Relaxed structures from a DFT study of a neutral Al atom on Si's site in clean Si(001)-2×1

They can include metastable forms and reference structures, such as a clean host or a free molecule. Learned potentials proposed many of the starting structures, and made any amorphous part.

A slab (AlH32Si223, net moment 1 μB), relaxed in r2SCAN+rVV10 with the first 64 atoms held:
256
Lattice="15.3748 0 0 0 15.3748 0 0 0 32.5" pbc="T T F"
H 1.133 1.922 6
H 2.711 1.922 6
H 4.977 1.922 6
H 6.554 1.922 6
H 8.82 1.922 6
H 10.398 1.922 6
H 12.664 1.922 6
H 14.242 1.922 6
H 1.133 5.766 6
H 2.711 5.766 6
H 4.977 5.766 6
H 6.554 5.766 6
H 8.82 5.766 6
H 10.398 5.766 6
H 12.664 5.766 6
H 14.242 5.766 6
H 1.133 9.609 6
H 2.711 9.609 6
H 4.977 9.609 6
H 6.554 9.609 6
H 8.82 9.609 6
H 10.398 9.609 6
H 12.664 9.609 6
H 14.242 9.609 6
H 1.133 13.453 6
H 2.711 13.453 6
H 4.977 13.453 6
H 6.554 13.453 6
H 8.82 13.453 6
H 10.398 13.453 6
H 12.664 13.453 6
H 14.242 13.453 6
Si 0 1.922 6.968
Si 3.844 1.922 6.968
Si 7.687 1.922 6.968
Si 11.531 1.922 6.968
Si 0 5.766 6.968
Si 3.844 5.766 6.968
Si 7.687 5.766 6.968
Si 11.531 5.766 6.968
Si 0 9.609 6.968
Si 3.844 9.609 6.968
Si 7.687 9.609 6.968
Si 11.531 9.609 6.968
Si 0 13.453 6.968
Si 3.844 13.453 6.968
Si 7.687 13.453 6.968
Si 11.531 13.453 6.968
Si 0 0 8.327
Si 3.844 0 8.327
Si 7.687 0 8.327
Si 11.531 0 8.327
Si 0 3.844 8.327
Si 3.844 3.844 8.327
Si 7.687 3.844 8.327
Si 11.531 3.844 8.327
Si 0 7.687 8.327
Si 3.844 7.687 8.327
Si 7.687 7.687 8.327
Si 11.531 7.687 8.327
Si 0 11.531 8.327
Si 3.844 11.531 8.327
Si 7.687 11.531 8.327
Si 11.531 11.531 8.327
Si 5.766 0 9.688
Si 9.609 0 9.681
Si 13.452 0.001 9.688
Si 1.922 3.844 9.681
Si 5.766 3.844 9.688
Si 9.609 3.844 9.68
Si 13.453 3.844 9.688
Si 1.922 7.686 9.681
Si 5.766 7.687 9.687
Si 9.609 7.687 9.68
Si 13.452 7.688 9.687
Si 1.922 11.531 9.681
Si 5.766 11.531 9.688
Si 9.609 11.531 9.68
Si 13.453 11.531 9.688
Si 1.921 15.373 9.683
Si 1.922 1.922 11.036
Si 5.767 1.922 11.049
Si 9.609 1.922 11.035
Si 13.452 1.923 11.049
Si 1.922 5.766 11.038
Si 5.766 5.766 11.05
Si 9.609 5.766 11.036
Si 13.452 5.767 11.05
Si 1.923 9.609 11.034
Si 5.767 9.609 11.048
Si 9.609 9.609 11.034
Si 13.452 9.609 11.048
Si 1.922 13.45 11.04
Si 5.767 13.453 11.05
Si 9.609 13.452 11.036
Si 13.451 13.453 11.049
Si 0.007 1.923 12.4
Si 3.837 1.923 12.4
Si 7.696 1.923 12.402
Si 11.522 1.922 12.401
Si 0.006 5.767 12.402
Si 3.837 5.768 12.402
Si 7.696 5.766 12.402
Si 11.522 5.767 12.402
Si 0.008 9.609 12.397
Si 3.838 9.609 12.399
Si 7.697 9.608 12.4
Si 11.522 9.608 12.4
Si 0.004 13.45 12.403
Si 3.84 13.453 12.404
Si 7.696 13.452 12.403
Si 11.521 13.452 12.402
Si 0.018 0 13.757
Si 3.839 0.003 13.761
Si 7.706 0.001 13.76
Si 11.521 0 13.76
Si 0.006 3.844 13.761
Si 3.83 3.845 13.759
Si 7.696 3.845 13.762
Si 11.512 3.845 13.76
Si 0.015 7.691 13.759
Si 3.838 7.691 13.761
Si 7.705 7.688 13.761
Si 11.52 7.688 13.762
Si 0.001 11.525 13.761
Si 3.834 11.528 13.76
Si 7.698 11.528 13.761
Si 11.511 11.528 13.76
Si 1.928 0.006 15.142
Si 5.775 0.004 15.095
Si 9.614 0.001 15.147
Si 1.918 3.85 15.14
Si 5.762 3.846 15.095
Si 9.604 3.845 15.148
Si 13.443 3.842 15.094
Si 1.926 7.696 15.141
Si 5.773 7.69 15.096
Si 13.456 7.688 15.093
Si 1.917 11.537 15.133
Si 5.767 11.523 15.098
Si 9.604 11.524 15.15
Si 13.439 11.514 15.097
Si 13.459 15.369 15.087
Si 9.612 7.687 15.15
Si 5.773 1.926 16.446
Si 13.451 1.915 16.436
Si 5.766 5.769 16.443
Si 13.451 5.767 16.439
Si 13.459 13.442 16.43
Si 5.769 13.452 16.436
Si 1.925 1.93 16.51
Si 9.609 1.923 16.519
Si 1.922 5.774 16.507
Si 9.606 5.766 16.521
Si 1.917 9.624 16.505
Si 5.775 9.603 16.456
Si 9.605 9.604 16.529
Si 13.429 9.595 16.461
Si 9.61 13.45 16.512
Si 1.929 13.455 16.504
Si 3.885 1.94 17.833
Si 11.572 1.908 17.838
Si 15.336 1.926 17.827
Si 3.878 5.787 17.832
Si 7.646 5.768 17.845
Si 11.569 5.764 17.838
Si 15.338 5.771 17.828
Si 3.875 9.634 17.828
Si 15.331 9.62 17.827
Si 11.578 13.433 17.821
Si 15.345 13.448 17.821
Si 3.886 13.465 17.831
Si 7.649 13.45 17.833
Si 7.655 1.933 17.85
Si 7.658 9.595 17.868
Si 11.544 9.576 17.878
Si 3.883 0.016 19.185
Si 11.627 3.84 19.183
Si 15.347 3.849 19.185
Si 3.932 3.867 19.187
Si 7.659 3.857 19.217
Si 3.858 7.72 19.18
Si 7.601 7.665 19.237
Si 15.284 7.699 19.176
Si 7.654 11.535 19.204
Si 11.611 11.524 19.2
Si 15.345 11.536 19.193
Si 3.932 11.552 19.196
Si 11.576 15.345 19.181
Si 7.609 15.372 19.19
Si 15.309 15.37 19.171
Si 11.513 7.641 19.257
Si 1.9 0.01 20.421
Si 9.668 3.809 20.429
Si 1.955 3.853 20.422
Si 1.875 7.708 20.42
Si 1.956 11.54 20.432
Si 9.638 11.491 20.44
Si 9.592 15.296 20.416
Si 9.532 7.547 20.556
Si 13.445 15.358 20.638
Si 5.738 0.029 20.661
Si 5.787 3.895 20.675
Si 13.491 3.855 20.661
Si 5.697 7.722 20.662
Si 13.426 7.698 20.656
Si 13.486 11.537 20.667
Si 5.798 11.561 20.681
Si 9.623 1.859 21.691
Si 1.89 5.781 21.74
Si 1.939 1.931 21.757
Si 1.921 9.62 21.77
Si 9.605 9.556 21.756
Si 9.608 13.402 21.805
Si 1.927 13.467 21.755
Si 13.51 1.907 22.02
Si 5.772 1.961 22.049
Si 9.603 5.569 21.963
Si 5.705 5.828 22.068
Si 13.502 5.789 22.06
Si 5.77 9.642 22.081
Si 13.456 9.614 22.062
Si 5.768 13.497 22.077
Si 13.464 13.46 22.07
Si 11.472 1.919 23.205
Si 7.845 1.955 23.206
Si 0.133 1.813 23.303
Si 3.75 2.057 23.309
Si 3.681 5.694 23.268
Si 0.123 5.892 23.311
Si 0.106 9.511 23.315
Si 3.735 9.742 23.322
Si 7.83 9.673 23.295
Si 11.417 9.704 23.279
Si 11.445 13.327 23.335
Si 3.732 13.379 23.306
Si 0.123 13.572 23.304
Si 11.532 5.754 23.354
Si 7.773 13.71 23.362
Al 7.594 6.173 23.596
Si 2.854 0.034 24.045
Si 0.994 3.854 24.034
Si 8.533 4.044 24.039
Si 2.831 7.72 24.046
Si 0.992 11.54 24.045
Si 8.708 11.709 24.008
Si 10.519 15.341 24.037
Si 10.502 7.729 24.093
Si 10.822 3.811 24.419
Si 3.211 3.882 24.744
Si 0.633 0.008 24.774
Si 8.308 0.178 24.755
Si 0.614 7.704 24.78
Si 10.916 11.513 24.773
Si 3.212 11.562 24.764
Si 8.373 8.026 24.934

A slab (AlH32Si223, net moment 1 μB), relaxed in r2SCAN+rVV10 with the first 64 atoms held:
256
Lattice="15.3748 0 0 0 15.3748 0 0 0 32.5" pbc="T T F"
H 1.133 1.922 6
H 2.711 1.922 6
H 4.977 1.922 6
H 6.554 1.922 6
H 8.82 1.922 6
H 10.398 1.922 6
H 12.664 1.922 6
H 14.242 1.922 6
H 1.133 5.766 6
H 2.711 5.766 6
H 4.977 5.766 6
H 6.554 5.766 6
H 8.82 5.766 6
H 10.398 5.766 6
H 12.664 5.766 6
H 14.242 5.766 6
H 1.133 9.609 6
H 2.711 9.609 6
H 4.977 9.609 6
H 6.554 9.609 6
H 8.82 9.609 6
H 10.398 9.609 6
H 12.664 9.609 6
H 14.242 9.609 6
H 1.133 13.453 6
H 2.711 13.453 6
H 4.977 13.453 6
H 6.554 13.453 6
H 8.82 13.453 6
H 10.398 13.453 6
H 12.664 13.453 6
H 14.242 13.453 6
Si 0 1.922 6.968
Si 3.844 1.922 6.968
Si 7.687 1.922 6.968
Si 11.531 1.922 6.968
Si 0 5.766 6.968
Si 3.844 5.766 6.968
Si 7.687 5.766 6.968
Si 11.531 5.766 6.968
Si 0 9.609 6.968
Si 3.844 9.609 6.968
Si 7.687 9.609 6.968
Si 11.531 9.609 6.968
Si 0 13.453 6.968
Si 3.844 13.453 6.968
Si 7.687 13.453 6.968
Si 11.531 13.453 6.968
Si 0 0 8.327
Si 3.844 0 8.327
Si 7.687 0 8.327
Si 11.531 0 8.327
Si 0 3.844 8.327
Si 3.844 3.844 8.327
Si 7.687 3.844 8.327
Si 11.531 3.844 8.327
Si 0 7.687 8.327
Si 3.844 7.687 8.327
Si 7.687 7.687 8.327
Si 11.531 7.687 8.327
Si 0 11.531 8.327
Si 3.844 11.531 8.327
Si 7.687 11.531 8.327
Si 11.531 11.531 8.327
Si 1.922 0 9.682
Si 5.766 0.001 9.687
Si 9.61 0 9.681
Si 13.453 0.002 9.687
Si 1.922 3.844 9.681
Si 5.766 3.844 9.688
Si 9.609 3.844 9.681
Si 13.453 3.844 9.688
Si 1.922 7.687 9.681
Si 5.766 7.687 9.687
Si 9.609 7.687 9.681
Si 13.453 7.687 9.688
Si 1.922 11.531 9.681
Si 5.766 11.531 9.687
Si 9.609 11.531 9.681
Si 13.453 11.53 9.687
Si 1.922 1.922 11.037
Si 5.766 1.922 11.049
Si 9.609 1.922 11.036
Si 13.453 1.923 11.05
Si 1.922 5.766 11.038
Si 5.766 5.766 11.05
Si 9.609 5.766 11.037
Si 13.453 5.766 11.05
Si 1.922 9.609 11.037
Si 5.766 9.608 11.048
Si 9.609 9.609 11.036
Si 13.452 9.608 11.049
Si 1.921 13.453 11.038
Si 5.766 13.453 11.048
Si 9.609 13.453 11.036
Si 13.452 13.453 11.044
Si 0.008 1.922 12.402
Si 3.837 1.924 12.402
Si 7.695 1.923 12.401
Si 11.523 1.924 12.402
Si 0.007 5.766 12.402
Si 3.837 5.766 12.403
Si 7.695 5.766 12.402
Si 11.523 5.766 12.402
Si 0.007 9.607 12.402
Si 3.838 9.609 12.402
Si 7.695 9.607 12.401
Si 11.522 9.609 12.401
Si 0.003 13.453 12.398
Si 3.838 13.453 12.401
Si 7.695 13.453 12.401
Si 11.526 13.453 12.399
Si 3.83 0.001 13.759
Si 7.694 0 13.759
Si 11.516 -0.001 13.758
Si 0.017 3.844 13.761
Si 3.838 3.845 13.763
Si 7.703 3.844 13.762
Si 11.522 3.845 13.763
Si 0.009 7.687 13.763
Si 3.83 7.688 13.762
Si 7.695 7.687 13.762
Si 11.513 7.688 13.761
Si 0.011 11.531 13.757
Si 3.84 11.531 13.76
Si 7.702 11.53 13.758
Si 11.524 11.532 13.758
Si 0.005 15.373 13.758
Si 5.762 0.002 15.096
Si 9.605 -0.001 15.14
Si 13.446 0.004 15.095
Si 1.928 3.845 15.145
Si 5.773 3.846 15.099
Si 9.612 3.846 15.148
Si 13.458 3.846 15.095
Si 1.919 7.686 15.146
Si 5.762 7.686 15.099
Si 9.604 7.687 15.147
Si 13.446 7.687 15.095
Si 1.925 11.532 15.133
Si 5.774 11.528 15.099
Si 9.614 11.534 15.139
Si 13.455 11.525 15.097
Si 1.915 15.371 15.137
Si 5.765 1.923 16.447
Si 13.452 1.926 16.448
Si 13.454 5.767 16.445
Si 5.767 13.454 16.444
Si 13.45 13.453 16.438
Si 1.918 1.916 16.504
Si 9.61 1.918 16.509
Si 1.93 5.765 16.518
Si 5.767 5.766 16.45
Si 9.602 5.767 16.522
Si 1.92 9.616 16.503
Si 5.767 9.606 16.451
Si 9.611 9.616 16.509
Si 13.453 9.603 16.453
Si 1.928 13.449 16.505
Si 9.602 13.454 16.512
Si 3.87 1.918 17.829
Si 7.658 1.925 17.836
Si 11.563 1.929 17.841
Si 15.341 1.925 17.836
Si 3.886 5.765 17.85
Si 11.566 5.766 17.837
Si 15.342 5.768 17.835
Si 3.87 9.611 17.831
Si 7.662 9.613 17.837
Si 11.561 9.605 17.844
Si 15.346 9.603 17.839
Si 3.883 13.446 17.837
Si 15.341 13.446 17.82
Si 7.648 13.456 17.847
Si 11.561 13.454 17.829
Si 7.648 5.77 17.854
Si 7.645 0.01 19.206
Si 11.608 0.001 19.189
Si 3.877 3.828 19.192
Si 7.595 3.836 19.201
Si 11.554 3.852 19.208
Si 15.305 3.85 19.196
Si 3.928 7.701 19.194
Si 7.648 7.701 19.208
Si 11.606 7.679 19.206
Si 15.368 7.682 19.204
Si 3.881 11.527 19.2
Si 7.596 11.531 19.204
Si 11.56 11.536 19.192
Si 15.303 11.531 19.185
Si 3.921 15.37 19.189
Si 15.351 15.364 19.175
Si 9.637 0.006 20.44
Si 1.898 3.853 20.447
Si 1.896 11.52 20.435
Si 9.575 11.538 20.433
Si 1.949 15.361 20.429
Si 9.566 3.871 20.456
Si 1.972 7.658 20.466
Si 9.635 7.682 20.46
Si 13.428 11.538 20.648
Si 13.492 15.356 20.637
Si 5.728 3.823 20.655
Si 13.427 3.846 20.658
Si 5.788 7.729 20.654
Si 13.495 7.694 20.652
Si 5.732 11.534 20.693
Si 5.781 15.362 20.678
Si 1.911 1.913 21.745
Si 9.623 1.946 21.776
Si 1.919 5.744 21.84
Si 9.608 5.763 21.848
Si 1.925 9.599 21.769
Si 9.614 9.618 21.769
Si 1.921 13.443 21.767
Si 9.606 13.46 21.773
Si 5.712 1.917 22.046
Si 13.487 1.897 22.023
Si 13.468 9.622 22.043
Al 5.694 5.779 22.119
Si 13.483 5.776 22.052
Si 5.756 9.613 22.083
Si 13.467 13.45 22.059
Si 5.751 13.454 22.082
Si 11.484 1.777 23.274
Si 3.686 1.868 23.308
Si 7.752 1.937 23.28
Si 0.107 2.01 23.291
Si 0.082 5.636 23.339
Si 11.494 5.919 23.313
Si 3.717 9.517 23.338
Si 11.452 9.529 23.291
Si 0.105 9.711 23.291
Si 7.808 9.695 23.319
Si 0.112 13.329 23.315
Si 7.785 13.322 23.323
Si 3.723 13.585 23.328
Si 11.436 13.553 23.297
Si 7.766 5.759 23.407
Si 3.672 5.914 23.475
Si 10.546 11.536 24.047
Si 2.834 11.554 24.048
Si 8.706 15.326 24.046
Si 0.987 15.362 24.042
Si 10.813 3.838 24.068
Si 2.761 3.887 24.102
Si 0.931 7.684 24.081
Si 8.777 7.717 24.111
Si 8.537 3.822 24.434
Si 3.2 0.037 24.766
Si 0.53 3.802 24.797
Si 11.01 7.733 24.778
Si 0.612 11.516 24.772
Si 8.328 11.514 24.774
Si 10.932 15.366 24.753
Si 3.114 7.756 24.85

A slab (AlH32Si223, net moment 1 μB), relaxed in r2SCAN+rVV10 with the first 64 atoms held:
256
Lattice="15.3748 0 0 0 15.3748 0 0 0 32.5" pbc="T T F"
H 1.133 1.922 6
H 2.711 1.922 6
H 4.977 1.922 6
H 6.554 1.922 6
H 8.82 1.922 6
H 10.398 1.922 6
H 12.664 1.922 6
H 14.242 1.922 6
H 1.133 5.766 6
H 2.711 5.766 6
H 4.977 5.766 6
H 6.554 5.766 6
H 8.82 5.766 6
H 10.398 5.766 6
H 12.664 5.766 6
H 14.242 5.766 6
H 1.133 9.609 6
H 2.711 9.609 6
H 4.977 9.609 6
H 6.554 9.609 6
H 8.82 9.609 6
H 10.398 9.609 6
H 12.664 9.609 6
H 14.242 9.609 6
H 1.133 13.453 6
H 2.711 13.453 6
H 4.977 13.453 6
H 6.554 13.453 6
H 8.82 13.453 6
H 10.398 13.453 6
H 12.664 13.453 6
H 14.242 13.453 6
Si 0 1.922 6.968
Si 3.844 1.922 6.968
Si 7.687 1.922 6.968
Si 11.531 1.922 6.968
Si 0 5.766 6.968
Si 3.844 5.766 6.968
Si 7.687 5.766 6.968
Si 11.531 5.766 6.968
Si 0 9.609 6.968
Si 3.844 9.609 6.968
Si 7.687 9.609 6.968
Si 11.531 9.609 6.968
Si 0 13.453 6.968
Si 3.844 13.453 6.968
Si 7.687 13.453 6.968
Si 11.531 13.453 6.968
Si 0 0 8.327
Si 3.844 0 8.327
Si 7.687 0 8.327
Si 11.531 0 8.327
Si 0 3.844 8.327
Si 3.844 3.844 8.327
Si 7.687 3.844 8.327
Si 11.531 3.844 8.327
Si 0 7.687 8.327
Si 3.844 7.687 8.327
Si 7.687 7.687 8.327
Si 11.531 7.687 8.327
Si 0 11.531 8.327
Si 3.844 11.531 8.327
Si 7.687 11.531 8.327
Si 11.531 11.531 8.327
Si 1.921 0 9.681
Si 5.765 0.001 9.687
Si 9.609 0 9.682
Si 13.453 0.002 9.687
Si 1.922 3.844 9.681
Si 5.766 3.844 9.688
Si 9.609 3.844 9.681
Si 13.453 3.844 9.688
Si 1.922 7.687 9.681
Si 5.765 7.687 9.687
Si 9.609 7.687 9.681
Si 13.453 7.687 9.688
Si 1.922 11.531 9.681
Si 5.766 11.531 9.687
Si 9.609 11.531 9.681
Si 13.453 11.53 9.687
Si 1.922 1.922 11.036
Si 5.765 1.923 11.049
Si 9.609 1.922 11.037
Si 13.453 1.923 11.05
Si 1.922 5.766 11.037
Si 5.765 5.766 11.05
Si 9.609 5.766 11.038
Si 13.453 5.766 11.05
Si 1.922 9.609 11.035
Si 5.765 9.609 11.048
Si 9.609 9.609 11.037
Si 13.454 9.608 11.049
Si 1.922 13.453 11.036
Si 5.765 13.453 11.048
Si 9.609 13.452 11.038
Si 13.454 13.453 11.044
Si 0.009 1.923 12.402
Si 3.836 1.923 12.401
Si 7.694 1.923 12.402
Si 11.523 1.923 12.402
Si 0.008 5.765 12.402
Si 3.836 5.766 12.402
Si 7.694 5.765 12.403
Si 11.524 5.766 12.402
Si 0.009 9.608 12.401
Si 3.836 9.608 12.401
Si 7.693 9.608 12.402
Si 11.524 9.608 12.402
Si 0.005 13.452 12.399
Si 3.836 13.453 12.401
Si 7.693 13.452 12.401
Si 11.528 13.453 12.398
Si 0.015 -0.001 13.758
Si 3.837 0.001 13.759
Si 7.701 0 13.759
Si 11.526 -0.001 13.758
Si 0.009 3.845 13.763
Si 3.829 3.844 13.761
Si 7.693 3.844 13.763
Si 11.515 3.845 13.761
Si 0.018 7.687 13.761
Si 3.836 7.688 13.762
Si 7.701 7.687 13.762
Si 11.523 7.687 13.763
Si 0.007 11.531 13.758
Si 3.829 11.531 13.759
Si 7.691 11.53 13.76
Si 11.52 11.532 13.757
Si 1.925 -0.001 15.14
Si 5.769 0.002 15.096
Si 13.46 0.004 15.095
Si 1.919 3.846 15.147
Si 5.759 3.846 15.099
Si 9.604 3.845 15.145
Si 13.448 3.846 15.095
Si 1.928 7.687 15.147
Si 5.769 7.686 15.098
Si 9.612 7.686 15.145
Si 13.46 7.687 15.095
Si 1.916 11.534 15.139
Si 5.756 11.528 15.099
Si 9.606 11.532 15.134
Si 13.451 11.525 15.098
Si 9.616 15.371 15.137
Si 5.766 1.923 16.446
Si 13.454 1.926 16.447
Si 13.452 5.767 16.445
Si 5.764 13.454 16.445
Si 13.456 13.453 16.438
Si 1.921 1.918 16.51
Si 9.613 1.916 16.504
Si 1.929 5.767 16.521
Si 5.765 5.766 16.45
Si 9.601 5.766 16.518
Si 1.92 9.616 16.509
Si 5.764 9.606 16.45
Si 9.61 9.616 16.504
Si 13.453 9.603 16.453
Si 9.604 13.449 16.505
Si 1.929 13.454 16.512
Si 3.873 1.924 17.835
Si 7.661 1.919 17.828
Si 11.565 1.925 17.836
Si 15.343 1.93 17.841
Si 7.646 5.767 17.849
Si 11.564 5.768 17.835
Si 15.34 5.766 17.837
Si 3.869 9.612 17.837
Si 7.661 9.612 17.831
Si 11.56 9.603 17.839
Si 15.345 9.605 17.844
Si 7.648 13.448 17.837
Si 11.564 13.446 17.821
Si 3.883 13.455 17.847
Si 15.345 13.454 17.83
Si 3.884 5.77 17.853
Si 3.887 0.009 19.206
Si 15.298 0.002 19.189
Si 3.937 3.835 19.2
Si 7.654 3.829 19.191
Si 11.601 3.85 19.196
Si 15.352 3.852 19.207
Si 3.883 7.7 19.208
Si 7.603 7.703 19.193
Si 11.537 7.682 19.204
Si 15.3 7.679 19.207
Si 3.935 11.531 19.204
Si 7.65 11.528 19.2
Si 11.603 11.531 19.186
Si 15.345 11.536 19.193
Si 7.611 15.371 19.189
Si 11.555 15.364 19.175
Si 1.894 0.006 20.441
Si 9.633 3.854 20.447
Si 1.956 11.537 20.433
Si 9.635 11.521 20.436
Si 9.583 15.362 20.429
Si 1.965 3.87 20.454
Si 1.896 7.681 20.461
Si 9.559 7.659 20.465
Si 13.478 11.538 20.649
Si 13.414 15.356 20.637
Si 5.804 3.824 20.654
Si 13.478 3.847 20.658
Si 5.743 7.729 20.654
Si 13.411 7.694 20.652
Si 5.799 11.534 20.693
Si 5.751 15.362 20.677
Si 9.62 1.914 21.745
Si 1.909 1.946 21.775
Si 9.611 5.746 21.839
Si 1.923 5.76 21.848
Si 1.917 9.617 21.77
Si 9.604 9.6 21.77
Si 9.609 13.444 21.768
Si 1.924 13.458 21.773
Si 5.821 1.917 22.046
Si 13.419 1.898 22.023
Si 13.437 9.623 22.044
Al 5.838 5.779 22.119
Si 13.422 5.777 22.052
Si 5.775 9.613 22.083
Si 5.78 13.454 22.081
Si 13.438 13.45 22.06
Si 0.048 1.78 23.274
Si 3.781 1.938 23.278
Si 7.846 1.867 23.309
Si 11.424 2.012 23.292
Si 11.447 5.637 23.339
Si 0.035 5.92 23.314
Si 0.079 9.531 23.291
Si 7.813 9.515 23.338
Si 3.724 9.698 23.32
Si 11.425 9.712 23.291
Si 3.746 13.323 23.322
Si 11.419 13.332 23.315
Si 0.095 13.553 23.298
Si 7.807 13.583 23.329
Si 3.765 5.762 23.406
Si 7.859 5.912 23.475
Si 0.987 11.537 24.047
Si 2.826 15.328 24.044
Si 10.545 15.364 24.044
Si 0.717 3.84 24.071
Si 8.771 3.885 24.102
Si 2.755 7.721 24.113
Si 10.597 7.685 24.081
Si 8.694 11.552 24.05
Si 2.995 3.824 24.43
Si 8.33 0.036 24.767
Si 11.001 3.804 24.798
Si 0.522 7.734 24.778
Si 3.206 11.516 24.775
Si 10.916 11.517 24.77
Si 0.601 15.368 24.751
Si 8.414 7.754 24.853
